Relaxed crystal structures

Nd2MgSnO6 (P21/c), relaxed in r2SCAN:
{"group": "P2_1/c", "cell": {"a": 5.539, "b": 5.749, "c": 9.663, "beta": 124.68}, "sites": [["Nd", "4e", 0.2338, 0.056, 0.7494], ["Mg", "2a", 0, 0, 0], ["Sn", "2d", 0.5, 0, 0.5], ["O", "4e", 0.1494, 0.2002, 0.4472], ["O", "4e", 0.2467, 0.7044, 0.4455], ["O", "4e", 0.3531, 0.0347, 0.2514]]}

MgS2O7 (P-1), relaxed in r2SCAN:
{"group": "P-1", "cell": {"a": 5.216, "b": 8.692, "c": 6.598, "alpha": 62.93, "beta": 88.35, "gamma": 90.21}, "sites": [["Mg", "2i", 0.758, 0.728, 0.0729], ["S", "2i", 0.2393, 0.8319, 0.2799], ["S", "2i", 0.2807, 0.6904, 0.7688], ["O", "2i", 0.9847, 0.7582, 0.3037], ["O", "2i", 0.4417, 0.7226, 0.2687], ["O", "2i", 0.2661, 0.0101, 0.1128], ["O", "2i", 0.2789, 0.8496, 0.5122], ["O", "2i", 0.5401, 0.6948, 0.8377], ["O", "2i", 0.0916, 0.7421, 0.8885], ["O", "2i", 0.214, 0.5364, 0.7495]]}

MgS2O7 (P21/c), relaxed in r2SCAN:
{"group": "P2_1/n", "cell": {"a": 5.078, "b": 12.503, "c": 8.145, "beta": 90.61}, "sites": [["Mg", "4e", 0.2164, 0.3494, 0.3379], ["S", "4e", 0.6994, 0.5239, 0.3085], ["S", "4e", 0.7178, 0.1907, 0.429], ["O", "4e", 0.8887, 0.4426, 0.3521], ["O", "4e", 0.44, 0.4823, 0.2704], ["O", "4e", 0.5376, 0.2517, 0.3275], ["O", "4e", 0.9916, 0.2188, 0.4083], ["O", "4e", 0.6961, 0.6148, 0.4184], ["O", "4e", 0.6345, 0.1793, 0.5963], ["O", "4e", 0.8102, 0.5672, 0.1346]]}
